Relaxed structures: P63mc AlN(11-20) on Cmc21 Ge2ON2(110)

1 cell of AlN(11-20) on 1 of Ge2ON2(110), with [0001] along [001]; the film is strained by +2.8% and +1.8% in the plane and −1.0% along its normal. The learned potential PET-MAD placed the film on the substrate, for up to three pairs of terminations. DFT then relaxed up to 6 Å on each side of the interface, with the rest of the substrate held and the rest of the film rigid, and the same atoms of each slab alone.

The interface (24 Al, 16 Ge, 40 N and 8 O atoms), relaxed in r2SCAN+rVV10:
88
Lattice="5.1091 0 0 0 5.4668 0 0 0 50.4" pbc="T T F"
N 0.735 2.428 7.122
Ge 2.362 2.766 7.549
O 3.079 4.341 7.559
N 3.353 1.556 8.396
Ge 0.048 1.735 8.627
Ge 2.573 5.447 8.873
N 0.78 0.107 9.13
O 0.376 2.779 10.043
Ge 0.019 4.463 10.38
N 3.333 4.806 10.4
N 0.777 4.809 12.01
Ge 2.571 5.132 12.036
O 3.016 1.32 12.441
N 3.332 4.025 13.28
Ge 0.016 4.192 13.556
Ge 2.571 2.423 13.74
N 0.777 2.591 14.016
O 0.462 5.295 14.855
Ge 0.016 1.484 15.261
N 3.332 1.806 15.287
N 0.777 1.789 16.898
Ge 2.571 2.111 16.924
O 3.016 3.766 17.33
N 3.332 1.004 18.169
Ge 0.016 1.171 18.445
Ge 2.571 4.87 18.629
N 0.777 5.037 18.905
O 0.462 2.275 19.744
Ge 0.016 3.93 20.15
N 3.326 4.206 20.15
N 0.765 4.28 21.806
Ge 2.576 4.563 21.776
O 2.989 0.778 22.03
N 3.321 3.442 23.011
Ge 0.003 3.547 23.288
Ge 2.579 1.794 23.409
N 0.746 1.903 23.584
O 0.348 4.56 24.836
N 3.275 1.087 24.907
Ge 5.071 0.936 24.952
N 0.653 1.742 26.466
Al 2.607 1.826 26.512
Al 5.031 3.591 26.507
N 3.236 3.514 26.604
N 3.19 0.832 28.015
Al 5.099 0.836 28.044
N 0.642 4.521 27.97
Al 2.578 4.495 27.977
N 0.632 1.8 29.529
Al 2.57 1.796 29.539
Al 5.101 3.605 29.533
N 3.179 3.599 29.572
Al 0.002 0.878 31.079
N 3.183 0.872 31.08
N 0.626 4.541 31.066
Al 2.557 4.534 31.077
N 0.628 1.81 32.61
Al 2.559 1.804 32.61
Al 0.004 3.616 32.61
N 3.181 3.61 32.611
Al 0.004 0.883 34.146
N 3.181 0.877 34.146
N 0.628 4.543 34.146
Al 2.559 4.537 34.146
N 0.628 1.81 35.682
Al 2.559 1.804 35.682
Al 0.004 3.616 35.682
N 3.181 3.61 35.682
Al 0.004 0.883 37.218
N 3.181 0.877 37.218
N 0.628 4.543 37.218
Al 2.559 4.537 37.218
Al 2.558 1.805 38.749
Al 0.003 3.615 38.749
N 0.63 1.812 38.75
N 3.184 3.608 38.75
Al 0.006 0.879 40.265
N 3.181 0.885 40.284
N 0.627 4.534 40.283
Al 2.561 4.54 40.265
N 0.641 1.814 41.834
N 3.195 3.607 41.835
Al 2.571 1.817 41.868
Al 0.015 3.604 41.869
Al 5.013 0.705 43.138
Al 2.459 4.715 43.139
N 3.243 0.853 43.3
N 0.689 4.567 43.3

The strained slab of P63mc AlN(11-20) alone (24 Al and 24 N atoms), relaxed in r2SCAN+rVV10:
48
Lattice="5.1091 0 0 0 5.4668 0 0 0 30.24" pbc="T T F"
N 0.673 1.84 6.72
N 3.228 3.594 6.72
Al 2.447 1.985 6.883
Al 5.002 3.45 6.884
Al 0.005 0.879 8.158
N 3.184 0.88 8.196
N 0.63 4.554 8.196
Al 2.559 4.556 8.158
N 0.614 1.81 9.746
N 3.168 3.625 9.746
Al 2.548 1.814 9.76
Al 5.102 3.62 9.76
N 3.173 0.882 11.282
Al 5.102 0.89 11.278
Al 2.547 4.545 11.278
N 0.618 4.552 11.282
N 0.617 1.817 12.816
Al 2.548 1.811 12.816
N 3.17 3.618 12.816
Al 5.102 3.623 12.816
N 3.17 0.884 14.352
Al 5.102 0.89 14.352
Al 2.548 4.545 14.352
N 0.617 4.551 14.352
N 0.617 1.817 15.888
Al 2.548 1.811 15.888
N 3.17 3.618 15.888
Al 5.102 3.623 15.888
N 3.17 0.884 17.424
Al 5.102 0.89 17.423
Al 2.548 4.545 17.423
N 0.617 4.551 17.423
N 0.619 1.819 18.956
Al 2.547 1.813 18.955
N 3.173 3.615 18.956
Al 5.101 3.622 18.955
N 3.17 0.892 20.489
Al 5.104 0.886 20.471
N 0.616 4.542 20.489
Al 2.549 4.548 20.471
N 0.63 1.821 22.04
N 3.184 3.614 22.041
Al 2.56 1.824 22.074
Al 0.004 3.611 22.075
Al 5.002 0.713 23.344
Al 2.448 4.722 23.345
N 3.232 0.861 23.506
N 0.678 4.574 23.506
